Relaxed structures: I-4 ZnIn2Se4(001) on Pbam PbZrO3(001)

2 cells of ZnIn2Se4(001) on 1 of PbZrO3(001), with [100] along [100]; the film is strained by +3.5% and +3.1% in the plane and −3.6% along its normal. The learned potential PET-MAD placed the film on the substrate, for up to three pairs of terminations. DFT then relaxed up to 6 Å on each side of the interface, with the rest of the substrate held and the rest of the film rigid, and the same atoms of each slab alone.

The interface (16 In, 72 O, 24 Pb, 32 Se, 8 Zn and 24 Zr atoms), relaxed in r2SCAN+rVV10:
176
Lattice="5.8805 0 0 0 11.8044 0 0 0 60.48" pbc="T T F"
Pb 0.816 1.592 7.609
Pb 3.759 4.315 7.608
O 4.185 7.847 7.913
O 1.24 9.854 7.912
Pb 4.792 10.034 7.946
Pb 1.85 7.668 7.951
O 4.606 2.264 8.075
O 1.671 3.641 8.075
O 0.28 0.316 9.502
O 3.228 5.578 9.507
O 0.258 6.092 9.744
O 3.192 11.617 9.74
Zr 4.489 7.271 9.878
Zr 1.544 10.436 9.877
Zr 4.364 1.495 10.013
Zr 1.427 4.406 10.012
O 2.529 8.52 10.018
O 5.467 9.186 10.017
O 2.973 2.888 10.519
O 0.034 3.013 10.517
O 4.12 7.146 11.942
O 1.182 10.557 11.941
O 4.71 1.018 12.021
Pb 1.242 1.543 12
Pb 4.179 4.365 12
O 1.774 4.884 12.022
Pb 1.685 7.46 12.01
Pb 4.629 10.252 12.012
O 0.182 2.816 13.784
O 3.122 3.086 13.784
O 2.759 8.718 13.784
O 5.699 8.989 13.784
Zr 4.36 1.469 14.049
Zr 1.42 4.433 14.049
Zr 4.46 7.371 14.049
Zr 1.52 10.335 14.049
O 2.94 0 14.229
O 0 5.902 14.229
O 0 0 14.436
O 2.94 5.902 14.436
Pb 1.189 1.45 16.094
O 4.562 1.858 16.094
O 1.622 4.045 16.094
Pb 4.129 4.452 16.094
Pb 1.752 7.352 16.094
O 4.259 7.76 16.094
O 1.319 9.947 16.094
Pb 4.692 10.354 16.094
O 0 0 17.752
O 2.94 5.902 17.752
O 2.94 0 17.959
O 0 5.902 17.959
Zr 4.36 1.469 18.139
Zr 1.42 4.433 18.139
Zr 4.46 7.371 18.139
Zr 1.52 10.335 18.139
O 0.182 2.816 18.405
O 3.122 3.086 18.405
O 2.759 8.718 18.405
O 5.699 8.989 18.405
O 4.705 1.11 20.191
Pb 1.231 1.52 20.191
Pb 4.172 4.382 20.191
O 1.764 4.792 20.191
O 4.116 7.013 20.191
Pb 1.709 7.422 20.191
Pb 4.649 10.284 20.191
O 1.176 10.694 20.191
O 0.182 2.816 21.977
O 3.122 3.086 21.977
O 2.759 8.718 21.977
O 5.699 8.989 21.977
Zr 4.36 1.469 22.242
Zr 1.42 4.433 22.242
Zr 4.46 7.371 22.242
Zr 1.52 10.335 22.242
O 2.94 0 22.422
O 0 5.902 22.422
O 0 0 22.629
O 2.94 5.902 22.629
Pb 1.189 1.45 24.287
O 4.562 1.858 24.287
O 1.622 4.045 24.287
Pb 4.129 4.452 24.287
Pb 1.752 7.352 24.287
O 4.259 7.76 24.287
O 1.319 9.947 24.287
Pb 4.692 10.354 24.287
O 0 0 25.945
O 2.94 5.902 25.945
O 5.869 5.907 26.13
O 2.958 11.786 26.152
Zr 4.367 1.482 26.329
Zr 1.409 4.449 26.326
Zr 4.461 7.393 26.322
Zr 1.53 10.331 26.305
O 2.766 8.726 26.545
O 3.036 3.01 26.642
O 5.699 9.006 26.552
O 0.135 2.843 26.652
O 4.54 1.042 28.397
Pb 1.391 1.709 28.406
O 1.701 4.764 28.372
O 4.173 7.168 28.402
Pb 1.686 7.406 28.41
Pb 4.626 10.282 28.368
O 1.245 10.546 28.412
Pb 4.174 4.459 28.505
O 2.94 2.887 30.029
O 0.018 2.991 30.04
O 2.686 8.661 30.175
Zr 4.468 1.567 30.313
O 0.118 6.076 30.333
Zr 1.439 4.56 30.435
Zr 1.589 10.344 30.36
Zr 4.389 7.304 30.457
O 5.52 9.182 30.541
O 3.08 5.747 30.567
O 0.164 0.119 30.672
O 3.277 11.457 30.696
In 4.849 10.712 32.004
Se 4.197 1.3 33.236
Se 1.251 4.11 33.162
Se 4.104 7.597 33.233
Se 1.209 9.956 33.285
In 2.634 5.831 34.478
Zn 5.638 2.859 34.615
In 2.519 11.741 34.704
Zn 5.584 8.637 34.824
Se 4.277 4.388 36.002
Se 4.28 10.347 36.116
Se 0.954 1.343 36.184
Se 1.065 7.147 36.171
In 2.678 2.875 37.411
In 2.678 8.777 37.411
Se 4.199 1.235 38.737
Se 1.155 4.518 38.732
Se 4.199 7.137 38.737
Se 1.155 10.421 38.732
In 5.619 2.877 40.201
Zn 2.675 5.823 40.195
In 5.619 8.779 40.201
Zn 2.675 11.725 40.195
Se 1.385 1.454 41.662
Se 3.971 4.297 41.663
Se 1.385 7.356 41.662
Se 3.971 10.199 41.663
In 5.619 5.826 42.974
In 5.619 11.729 42.974
Se 4.095 1.567 44.296
Se 1.258 4.186 44.301
Se 4.095 7.47 44.296
Se 1.258 10.088 44.301
Zn 5.615 2.872 45.759
In 2.679 5.828 45.765
Zn 5.615 8.774 45.759
In 2.679 11.73 45.765
Se 1.031 1.346 47.226
Se 4.326 4.405 47.226
Se 1.031 7.248 47.226
Se 4.326 10.308 47.226
In 2.678 2.875 48.538
In 2.678 8.777 48.538
Se 4.16 1.126 49.756
Se 1.015 4.478 49.842
Se 1.201 10.526 49.761
Se 4.336 7.176 49.85
Zn 2.672 5.824 51.093
In 5.67 2.479 51.338
In 5.565 9.181 51.341
Zn 2.679 11.731 51.45
In 5.611 5.82 52.25
Se 3.824 4.118 52.611
Se 1.51 7.526 52.618
Se 1.48 1.488 52.865
Se 3.882 10.181 52.869

The strained slab of I-4 ZnIn2Se4(001) alone (16 In, 32 Se and 8 Zn atoms), relaxed in r2SCAN+rVV10:
56
Lattice="5.8805 0 0 0 11.8044 0 0 0 33.6" pbc="T T F"
Se 4.063 0.666 6.799
Se 4.207 7.556 6.87
Se 1.254 4.981 7.01
Se 1.337 9.691 7.065
In 4.745 10.091 7.484
Zn 0.528 7.355 7.787
In 2.285 11.749 8.48
Zn 0.268 3.554 8.606
In 3.045 5.987 8.604
Se 0.911 1.611 9.891
Se 4.095 10.536 10.05
Se 4.434 4.432 10.082
Se 1.211 7.073 10.135
In 2.706 2.893 11.343
In 2.706 8.795 11.343
Se 4.227 1.253 12.67
Se 1.183 4.536 12.664
Se 4.227 7.155 12.67
Se 1.183 10.438 12.664
In 5.647 2.895 14.134
Zn 2.703 5.84 14.128
In 5.647 8.797 14.134
Zn 2.703 11.743 14.128
Se 1.413 1.472 15.595
Se 3.999 4.315 15.595
Se 1.413 7.374 15.595
Se 3.999 10.217 15.595
In 5.646 5.844 16.907
In 5.646 11.746 16.907
Se 4.123 1.585 18.228
Se 1.286 4.204 18.233
Se 4.123 7.487 18.228
Se 1.286 10.106 18.233
Zn 5.644 2.889 19.691
In 2.707 5.846 19.697
Zn 5.644 8.792 19.691
In 2.707 11.748 19.697
Se 1.059 1.364 21.159
Se 4.354 4.423 21.158
Se 1.059 7.266 21.159
Se 4.354 10.325 21.158
In 2.706 2.893 22.47
In 2.706 8.795 22.47
Se 4.188 1.144 23.688
Se 1.229 10.543 23.693
Se 1.043 4.495 23.774
Se 4.364 7.193 23.783
Zn 2.7 5.842 25.025
In 5.698 2.497 25.271
In 5.593 9.198 25.273
Zn 2.707 11.748 25.382
In 5.639 5.838 26.183
Se 3.852 4.135 26.543
Se 1.538 7.544 26.551
Se 1.508 1.506 26.797
Se 3.91 10.199 26.801

The interface (16 In, 72 O, 24 Pb, 32 Se, 8 Zn and 24 Zr atoms), relaxed in r2SCAN+rVV10:
176
Lattice="5.8805 0 0 0 11.8044 0 0 0 60.48" pbc="T T F"
Pb 1.123 1.361 7.709
Pb 4.069 4.543 7.717
Pb 1.805 7.257 7.724
Pb 4.75 10.448 7.724
O 4.814 0.945 7.847
O 1.878 4.953 7.848
O 3.997 6.843 7.85
O 1.06 10.867 7.849
O 0.334 2.697 9.529
O 3.272 3.201 9.528
O 2.614 8.608 9.529
O 5.556 9.095 9.524
Zr 4.384 1.483 9.814
Zr 1.443 4.419 9.815
Zr 4.435 7.383 9.814
Zr 1.496 10.324 9.814
O 5.875 5.896 9.882
O 2.944 11.802 9.885
O 2.935 5.903 10.352
O 5.878 11.8 10.354
Pb 1.174 1.439 11.889
O 4.551 1.85 11.877
O 1.608 4.05 11.877
Pb 4.113 4.468 11.89
Pb 1.763 7.347 11.891
O 4.275 7.749 11.876
O 1.337 9.956 11.877
Pb 4.701 10.369 11.891
O 0 0 13.541
O 2.94 5.902 13.541
O 2.94 0 13.748
O 0 5.902 13.748
Zr 4.36 1.469 13.928
Zr 1.42 4.433 13.928
Zr 4.46 7.371 13.928
Zr 1.52 10.335 13.928
O 0.182 2.816 14.194
O 3.122 3.086 14.194
O 2.759 8.718 14.194
O 5.699 8.989 14.194
O 4.705 1.11 15.98
Pb 1.231 1.52 15.98
Pb 4.172 4.382 15.98
O 1.764 4.792 15.98
O 4.116 7.013 15.98
Pb 1.709 7.422 15.98
Pb 4.649 10.284 15.98
O 1.176 10.694 15.98
O 0.182 2.816 17.765
O 3.122 3.086 17.765
O 2.759 8.718 17.765
O 5.699 8.989 17.765
Zr 4.36 1.469 18.031
Zr 1.42 4.433 18.031
Zr 4.46 7.371 18.031
Zr 1.52 10.335 18.031
O 2.94 0 18.211
O 0 5.902 18.211
O 0 0 18.418
O 2.94 5.902 18.418
Pb 1.189 1.45 20.076
O 4.562 1.858 20.076
O 1.622 4.045 20.076
Pb 4.129 4.452 20.076
Pb 1.752 7.352 20.076
O 4.259 7.76 20.076
O 1.319 9.947 20.076
Pb 4.692 10.354 20.076
O 0 0 21.734
O 2.94 5.902 21.734
O 2.94 0 21.941
O 0 5.902 21.941
Zr 4.36 1.469 22.121
Zr 1.42 4.433 22.121
Zr 4.46 7.371 22.121
Zr 1.52 10.335 22.121
O 0.182 2.816 22.387
O 3.122 3.086 22.387
O 2.759 8.718 22.387
O 5.699 8.989 22.387
O 4.705 1.11 24.173
Pb 1.231 1.52 24.173
Pb 4.172 4.382 24.173
O 1.764 4.792 24.173
O 4.116 7.013 24.173
Pb 1.709 7.422 24.173
Pb 4.649 10.284 24.173
O 1.176 10.694 24.173
O 0.15 2.849 25.968
O 3.085 3.05 25.956
O 2.738 8.711 25.991
O 5.678 8.999 25.965
Zr 4.372 1.478 26.216
Zr 1.449 4.437 26.222
Zr 4.456 7.343 26.204
Zr 1.495 10.336 26.219
O 0.067 5.969 26.343
O 2.987 11.747 26.425
O 2.943 5.924 26.538
O 5.877 11.791 26.64
Pb 1.692 7.256 28.169
Pb 4.551 10.504 28.209
O 4.506 1.795 28.271
O 1.558 4.304 28.309
O 4.305 7.644 28.297
O 1.363 9.907 28.285
Pb 1.212 1.496 28.447
Pb 4.248 4.273 28.434
O 5.812 11.714 29.92
O 2.859 0.09 29.99
O 5.622 5.663 30.075
Zr 4.54 7.363 30.235
Zr 1.538 10.384 30.2
O 0.156 2.753 30.342
O 3.118 3.163 30.26
Zr 1.388 4.374 30.346
Zr 4.345 1.529 30.355
O 2.611 6.217 30.424
O 3.083 8.967 30.526
O 0.325 8.475 30.641
In 1.921 7.744 31.883
Se 4.189 1.177 33.076
Se 1.187 4.618 33.133
Se 1.27 10.162 33.124
Se 4.148 7.01 33.182
In 5.582 2.887 34.398
Zn 2.691 11.706 34.516
In 5.468 8.801 34.586
Zn 2.65 5.695 34.721
Se 1.343 1.438 35.91
Se 1.336 7.396 36.008
Se 4.003 4.201 36.076
Se 3.902 10.196 36.079
In 5.619 5.829 37.312
In 5.619 11.731 37.312
Se 4.096 1.57 38.633
Se 1.259 4.189 38.639
Se 4.096 7.472 38.633
Se 1.259 10.091 38.639
Zn 5.616 2.874 40.097
In 2.68 5.831 40.103
Zn 5.616 8.777 40.097
In 2.68 11.733 40.103
Se 1.031 1.349 41.564
Se 4.327 4.408 41.564
Se 1.031 7.251 41.564
Se 4.327 10.31 41.564
In 2.679 2.878 42.876
In 2.679 8.78 42.876
Se 4.199 1.238 44.202
Se 1.156 4.521 44.197
Se 4.199 7.14 44.202
Se 1.156 10.423 44.197
In 5.62 2.88 45.666
Zn 2.676 5.825 45.66
In 5.62 8.782 45.666
Zn 2.676 11.728 45.66
Se 1.386 1.457 47.127
Se 3.971 4.3 47.127
Se 1.386 7.359 47.127
Se 3.971 10.202 47.127
In 5.619 5.829 48.439
In 5.619 11.731 48.439
Se 3.956 1.529 49.743
Se 4.142 7.577 49.662
Se 1.221 9.982 49.657
Se 1.396 4.227 49.752
Zn 5.613 2.876 50.994
In 2.625 6.232 51.242
In 2.731 11.335 51.24
Zn 5.62 8.782 51.351
In 2.671 2.872 52.152
Se 0.885 1.169 52.512
Se 4.451 4.577 52.52
Se 0.943 7.232 52.77
Se 4.421 10.344 52.766

The interface (16 In, 72 O, 24 Pb, 32 Se, 8 Zn and 24 Zr atoms), relaxed in r2SCAN+rVV10:
176
Lattice="5.8805 0 0 0 11.8044 0 0 0 60.48" pbc="T T F"
O 0.055 2.835 7.514
O 2.994 3.064 7.516
O 2.888 8.742 7.512
O 5.832 8.959 7.502
O 2.938 0.002 7.789
Zr 4.312 1.585 7.816
Zr 1.372 4.317 7.818
O 5.872 5.895 7.794
Zr 4.505 7.492 7.816
Zr 1.564 10.216 7.819
O 2.937 5.903 8.099
O 0.001 11.802 8.099
Pb 1.255 1.322 9.614
Pb 4.201 4.589 9.611
Pb 1.68 7.224 9.623
Pb 4.617 10.495 9.63
O 4.401 1.775 9.756
O 1.453 4.12 9.757
O 4.426 7.681 9.756
O 1.484 10.019 9.758
O 0.002 0 11.353
O 2.937 5.905 11.35
O 5.878 5.901 11.692
O 2.945 11.802 11.689
Zr 4.368 1.481 11.832
Zr 1.427 4.426 11.831
Zr 4.452 7.381 11.831
Zr 1.513 10.328 11.832
O 0.182 2.816 12.089
O 3.122 3.086 12.089
O 2.759 8.718 12.089
O 5.699 8.989 12.089
O 4.705 1.11 13.875
Pb 1.231 1.52 13.875
Pb 4.172 4.382 13.875
O 1.764 4.792 13.875
O 4.116 7.013 13.875
Pb 1.709 7.422 13.875
Pb 4.649 10.284 13.875
O 1.176 10.694 13.875
O 0.182 2.816 15.661
O 3.122 3.086 15.661
O 2.759 8.718 15.661
O 5.699 8.989 15.661
Zr 4.36 1.469 15.926
Zr 1.42 4.433 15.926
Zr 4.46 7.371 15.926
Zr 1.52 10.335 15.926
O 2.94 0 16.107
O 0 5.902 16.107
O 0 0 16.314
O 2.94 5.902 16.314
Pb 1.189 1.45 17.971
O 4.562 1.858 17.971
O 1.622 4.045 17.971
Pb 4.129 4.452 17.971
Pb 1.752 7.352 17.971
O 4.259 7.76 17.971
O 1.319 9.947 17.971
Pb 4.692 10.354 17.971
O 0 0 19.629
O 2.94 5.902 19.629
O 2.94 0 19.836
O 0 5.902 19.836
Zr 4.36 1.469 20.017
Zr 1.42 4.433 20.017
Zr 4.46 7.371 20.017
Zr 1.52 10.335 20.017
O 0.182 2.816 20.282
O 3.122 3.086 20.282
O 2.759 8.718 20.282
O 5.699 8.989 20.282
O 4.705 1.11 22.068
Pb 1.231 1.52 22.068
Pb 4.172 4.382 22.068
O 1.764 4.792 22.068
O 4.116 7.013 22.068
Pb 1.709 7.422 22.068
Pb 4.649 10.284 22.068
O 1.176 10.694 22.068
O 0.182 2.816 23.854
O 3.122 3.086 23.854
O 2.759 8.718 23.854
O 5.699 8.989 23.854
Zr 4.36 1.469 24.119
Zr 1.42 4.433 24.119
Zr 4.46 7.371 24.119
Zr 1.52 10.335 24.119
O 2.94 0 24.299
O 0 5.902 24.299
O 0 0 24.506
O 2.94 5.902 24.506
Pb 1.785 7.339 26.118
Pb 4.71 10.373 26.087
Pb 1.189 1.451 26.216
O 4.544 1.901 26.165
O 1.574 4.096 26.204
Pb 4.153 4.42 26.195
O 4.234 7.689 26.183
O 1.363 9.974 26.153
O 5.77 11.733 27.684
O 2.746 6.034 27.883
O 2.724 0.262 28.167
Zr 4.385 1.472 28.241
Zr 1.465 4.424 28.234
Zr 4.491 7.44 28.25
Zr 1.502 10.328 28.21
O 5.644 5.624 28.261
O 0.041 8.813 28.437
O 0.384 2.654 28.455
O 3.325 3.295 28.453
O 2.918 8.868 28.578
Pb 4.338 4.638 30.126
O 4.855 0.969 30.156
Pb 1.27 1.284 30.23
O 4.039 6.878 30.182
O 1.089 10.829 30.16
Pb 1.921 7.555 30.294
O 1.834 4.823 30.382
Pb 4.837 10.599 30.731
In 1.346 4.415 32.307
Se 2.617 8.622 33.18
Se 5.46 0.086 33.317
Se 2.821 2.603 33.295
Se 5.502 5.974 33.308
In 4.118 10.134 34.64
Zn 1.299 7.378 34.733
Zn 1.177 1.19 34.759
In 4.195 4.26 34.865
Se 5.856 2.835 36.239
Se 2.475 5.688 36.189
Se 5.76 8.759 36.2
Se 2.508 11.553 36.218
In 4.15 1.298 37.503
In 4.15 7.2 37.503
Se 2.627 2.942 38.824
Se 5.67 5.56 38.829
Se 2.627 8.844 38.824
Se 5.67 11.463 38.829
In 1.211 1.3 40.293
Zn 4.147 4.246 40.287
In 1.211 7.202 40.293
Zn 4.147 10.148 40.287
Se 5.443 2.72 41.755
Se 2.857 5.78 41.754
Se 5.443 8.623 41.755
Se 2.857 11.682 41.754
In 1.21 4.249 43.066
In 1.21 10.152 43.066
Se 2.73 2.609 44.393
Se 5.567 5.893 44.388
Se 2.73 8.511 44.393
Se 5.567 11.795 44.388
Zn 1.207 1.295 45.851
In 4.151 4.251 45.857
Zn 1.207 7.197 45.851
In 4.151 10.153 45.857
Se 5.798 2.829 47.318
Se 2.502 5.671 47.318
Se 5.798 8.731 47.318
Se 2.502 11.574 47.318
In 4.15 1.298 48.63
In 4.15 7.2 48.63
Se 5.632 5.451 49.848
Se 2.673 3.046 49.853
Se 2.487 8.803 49.934
Se 5.808 11.501 49.943
Zn 4.144 10.149 51.185
In 1.156 1.702 51.433
In 1.261 6.805 51.43
Zn 4.15 4.252 51.542
In 1.202 10.146 52.342
Se 2.982 0.047 52.71
Se 5.296 8.443 52.703
Se 5.354 2.702 52.961
Se 2.952 5.814 52.957
